Relaxed surfaces of MoBO3 (R-3c)

Miller indices refer to the conventional cell with roughly a = 4.7 Å, c = 15.1 Å. A slab's termination, or an adsorbate's site, needn't be the most stable one. Unless it was free, the lattice is the bulk crystal's, which may come from another functional.

A (10-14) slab with H2O added as an adsorbate (16 B, 2 H, 16 Mo and 49 O atoms), relaxed in r2SCAN+U with the first 24 atoms held:
83
Lattice="4.8105 7.5172 0 -4.8105 7.5172 0 0 0 24.6179" pbc="T T F"
O 1.656 3.338 6.1
O -1.666 7.094 6.101
O 3.144 7.094 6.1
O 1.659 10.852 6.102
B -2.445 4.219 6.826
B 2.365 4.22 6.825
O -1.047 4.255 6.788
O -3.772 8.013 6.787
B -2.374 7.977 6.825
O 1.039 8.014 6.787
B 2.437 7.977 6.825
O -1.048 11.772 6.787
Mo 0.025 2.387 6.905
Mo -0.034 6.145 6.905
Mo 0.026 9.904 6.905
Mo -0.034 13.662 6.905
O -3.096 5.126 7.671
O 1.715 5.127 7.671
O -1.724 8.885 7.67
O 3.088 8.883 7.671
O 0.675 2.665 8.852
O -0.683 6.424 8.852
O 0.675 10.181 8.853
O -0.682 13.939 8.853
Mo -2.413 5.423 9.642
Mo 2.397 5.423 9.643
Mo -2.405 9.182 9.643
Mo 2.406 9.183 9.642
O -1.382 11.068 9.649
O -1.381 3.55 9.652
B -0.011 3.555 9.658
O -3.437 7.308 9.651
B 0.003 7.313 9.659
O 1.373 7.309 9.652
B -0.012 11.072 9.656
B 0.003 14.831 9.657
O 0.687 4.422 10.456
O -0.695 8.179 10.459
O 4.116 8.182 10.454
O 0.686 11.939 10.454
O -1.718 5.731 11.661
O 3.094 5.735 11.662
O -3.098 9.481 11.66
O 1.71 9.496 11.664
Mo 0.005 0.973 12.473
O -1.032 2.846 12.471
Mo -0.001 4.728 12.479
O -3.783 6.604 12.471
B -2.413 6.598 12.459
O 1.026 6.609 12.468
B 2.395 6.598 12.464
Mo 0.001 8.495 12.474
B -2.416 10.364 12.464
O -1.039 10.366 12.467
B 2.41 10.359 12.465
Mo -0.009 12.247 12.471
O 1.704 3.726 13.262
O -1.723 7.486 13.265
O 3.086 7.486 13.271
O 1.722 11.246 13.277
O 0.685 1.254 14.448
O 0.717 8.8 14.448
O -0.668 12.565 14.444
O -0.679 5.026 14.462
Mo -2.411 4.01 15.21
Mo -2.365 7.777 15.208
Mo 2.446 7.769 15.214
O -1.359 2.142 15.326
B 0.046 2.174 15.292
Mo 2.405 4.014 15.264
O -3.43 5.903 15.335
B -0.023 5.942 15.3
O 1.372 5.914 15.336
O -1.34 9.646 15.313
B 0.048 9.679 15.294
B -0.012 13.467 15.275
O 0.744 3.045 16.024
O -0.733 6.831 16.017
O 4.088 6.808 16.046
O 0.741 10.562 16.059
H -0.529 11.366 17.011
O -1.391 11.826 17.198
H -1.18 12.779 17.23

A (10-14) slab with H2O added as an adsorbate (16 B, 2 H, 16 Mo and 49 O atoms), relaxed in r2SCAN+U with the first 24 atoms held:
83
Lattice="4.8105 7.5172 0 -4.8105 7.5172 0 0 0 24.6179" pbc="T T F"
O 1.656 3.338 6.1
O -1.666 7.094 6.101
O 3.144 7.094 6.1
O 1.659 10.852 6.102
B -2.445 4.219 6.826
B 2.365 4.22 6.825
O -1.047 4.255 6.788
O -3.772 8.013 6.787
B -2.374 7.977 6.825
O 1.039 8.014 6.787
B 2.437 7.977 6.825
O -1.048 11.772 6.787
Mo 0.025 2.387 6.905
Mo -0.034 6.145 6.905
Mo 0.026 9.904 6.905
Mo -0.034 13.662 6.905
O -3.096 5.126 7.671
O 1.715 5.127 7.671
O -1.724 8.885 7.67
O 3.088 8.883 7.671
O 0.675 2.665 8.852
O -0.683 6.424 8.852
O 0.675 10.181 8.853
O -0.682 13.939 8.853
Mo -2.413 5.423 9.642
Mo 2.397 5.423 9.643
Mo -2.405 9.181 9.643
Mo 2.406 9.183 9.642
O -1.382 11.067 9.649
O -1.381 3.55 9.652
B -0.011 3.555 9.658
O -3.437 7.308 9.651
B 0.003 7.312 9.659
O 1.373 7.309 9.652
B -0.012 11.072 9.656
B 0.003 14.831 9.657
O 0.687 4.422 10.457
O -0.695 8.179 10.459
O 4.116 8.182 10.455
O 0.687 11.939 10.455
O -1.718 5.728 11.661
O 3.094 5.733 11.663
O -3.098 9.48 11.66
O 1.71 9.495 11.665
Mo 0.005 0.971 12.474
O -1.032 2.844 12.472
Mo -0.002 4.726 12.48
O -3.783 6.601 12.471
B -2.413 6.596 12.459
O 1.026 6.607 12.47
B 2.396 6.597 12.464
Mo 0.001 8.493 12.474
B -2.416 10.363 12.464
O -1.039 10.364 12.468
B 2.41 10.357 12.466
Mo -0.009 12.245 12.472
O 1.705 3.725 13.262
O -1.723 7.483 13.265
O 3.086 7.483 13.272
O 1.722 11.244 13.278
O 0.719 8.796 14.448
O -0.667 12.56 14.445
O 0.683 1.249 14.451
O -0.679 5.023 14.463
Mo -2.411 4.006 15.212
Mo -2.365 7.773 15.209
Mo 2.446 7.764 15.216
O -1.359 2.138 15.329
B 0.046 2.17 15.295
Mo 2.406 4.011 15.265
O -3.432 5.9 15.34
B -0.023 5.938 15.302
O 1.372 5.909 15.338
O -1.339 9.642 15.312
B 0.049 9.675 15.293
B -0.015 13.462 15.28
O 0.746 3.041 16.025
O -0.732 6.828 16.018
O 4.083 6.799 16.052
O 0.74 10.559 16.059
H -0.524 11.352 17.002
O -1.385 11.813 17.197
H -1.167 12.763 17.242

A (10-14) slab with NH3 added as an adsorbate (16 B, 3 H, 16 Mo, 1 N and 48 O atoms), relaxed in r2SCAN+U with the first 24 atoms held:
84
Lattice="4.8105 7.5172 0 -4.8105 7.5172 0 0 0 24.6179" pbc="T T F"
O 1.656 3.338 6.1
O -1.666 7.094 6.101
O 3.144 7.094 6.1
O 1.659 10.852 6.102
B -2.445 4.219 6.826
B 2.365 4.22 6.825
O -1.047 4.255 6.788
O -3.772 8.013 6.787
B -2.374 7.977 6.825
O 1.039 8.014 6.787
B 2.437 7.977 6.825
O -1.048 11.772 6.787
Mo 0.025 2.387 6.905
Mo -0.034 6.145 6.905
Mo 0.026 9.904 6.905
Mo -0.034 13.662 6.905
O -3.096 5.126 7.671
O 1.715 5.127 7.671
O -1.724 8.885 7.67
O 3.088 8.883 7.671
O 0.675 2.665 8.852
O -0.683 6.424 8.852
O 0.675 10.181 8.853
O -0.682 13.939 8.853
Mo -2.414 5.424 9.642
Mo 2.397 5.423 9.643
O 1.373 7.309 9.65
Mo -2.405 9.181 9.643
Mo 2.405 9.181 9.642
O -1.382 3.55 9.65
B -0.012 3.555 9.656
O -3.437 7.309 9.651
B 0.004 7.313 9.658
O -1.381 11.066 9.653
B -0.011 11.072 9.658
B 0.003 14.83 9.657
O 0.686 4.422 10.455
O -0.694 8.179 10.46
O 4.115 8.181 10.455
O 0.687 11.94 10.455
O -1.72 5.736 11.663
O 3.087 5.723 11.66
O -3.1 9.489 11.661
O 1.705 9.492 11.66
Mo -0.01 0.971 12.477
O -1.038 2.85 12.466
Mo -0.009 4.736 12.469
O -3.788 6.606 12.468
B -2.42 6.601 12.462
O 1.028 6.606 12.468
B 2.405 6.609 12.461
Mo 0.003 8.488 12.481
B -2.405 10.355 12.46
O -1.035 10.362 12.477
B 2.404 10.357 12.459
Mo -0.016 12.252 12.472
O 1.712 3.726 13.265
O -1.732 7.487 13.274
O 3.088 7.497 13.251
O 1.712 11.245 13.264
O -0.714 5.031 14.44
O -0.705 12.549 14.444
O 0.668 1.271 14.463
O 0.662 8.802 14.465
Mo -2.454 4.018 15.201
Mo 2.357 4.017 15.205
Mo -2.403 7.767 15.209
O -1.375 2.162 15.345
B 0.018 2.185 15.305
O -3.467 5.904 15.321
B -0.062 5.917 15.299
O 1.328 5.887 15.332
Mo 2.402 7.776 15.277
B 0.009 9.712 15.294
B -0.059 13.449 15.3
O -1.386 9.66 15.351
O 0.734 3.064 16.033
O 0.708 10.6 16.033
O -0.781 6.777 16.059
O 4.055 6.787 16.061
H 0.678 7.574 17.302
N 1.585 8.048 17.322
H 1.428 9.033 17.514
H 2.173 7.641 18.04

A (10-14) slab (16 B, 16 Mo and 48 O atoms), relaxed in r2SCAN+U with the first 24 atoms held:
80
Lattice="4.8105 7.5172 0 -4.8105 7.5172 0 0 0 24.6179" pbc="T T F"
O 1.656 3.338 6.1
O -1.666 7.094 6.101
O 3.144 7.094 6.1
O 1.659 10.852 6.102
B -2.445 4.219 6.826
B 2.365 4.22 6.825
O -1.047 4.255 6.788
O -3.772 8.013 6.787
B -2.374 7.977 6.825
O 1.039 8.014 6.787
B 2.437 7.977 6.825
O -1.048 11.772 6.787
Mo 0.025 2.387 6.905
Mo -0.034 6.145 6.905
Mo 0.026 9.904 6.905
Mo -0.034 13.662 6.905
O -3.096 5.126 7.671
O 1.715 5.127 7.671
O -1.724 8.885 7.67
O 3.088 8.883 7.671
O 0.675 2.665 8.852
O -0.683 6.424 8.852
O 0.675 10.181 8.853
O -0.682 13.939 8.853
Mo -2.414 5.424 9.642
Mo 2.397 5.423 9.642
O 1.373 7.309 9.65
Mo -2.405 9.182 9.642
Mo 2.405 9.182 9.643
O -1.381 3.55 9.651
B -0.011 3.556 9.656
O -3.437 7.309 9.65
B 0.003 7.314 9.657
O -1.381 11.067 9.652
B -0.01 11.072 9.658
B 0.003 14.831 9.657
O 0.687 4.423 10.455
O -0.695 8.181 10.456
O 4.115 8.18 10.456
O 0.688 11.94 10.456
O -1.719 5.732 11.663
O 3.091 5.731 11.664
O -3.102 9.49 11.662
O 1.708 9.492 11.663
Mo -0.002 0.972 12.477
O -1.033 2.845 12.467
Mo -0.009 4.731 12.475
O -3.788 6.604 12.466
B -2.418 6.599 12.461
O 1.023 6.605 12.464
B 2.393 6.599 12.461
Mo -0.002 8.49 12.476
B -2.404 10.357 12.461
O -1.034 10.363 12.467
B 2.408 10.358 12.461
Mo -0.009 12.248 12.475
O 1.721 3.73 13.266
O -1.733 7.49 13.266
O 3.075 7.493 13.266
O 1.721 11.247 13.266
O -0.694 5.028 14.445
O 0.677 8.789 14.45
O -0.696 12.547 14.444
O 0.676 1.267 14.452
Mo -2.443 4.012 15.214
Mo 2.367 4.01 15.213
Mo -2.385 7.766 15.213
Mo 2.425 7.766 15.213
B 0.026 2.177 15.296
O -3.459 5.899 15.331
B -0.046 5.934 15.292
O 1.352 5.899 15.328
O -1.372 9.658 15.331
B 0.026 9.697 15.294
O 3.439 9.657 15.333
B -0.047 13.45 15.294
O 0.734 3.063 16.017
O -0.757 6.812 16.02
O 4.053 6.812 16.021
O 0.732 10.584 16.015
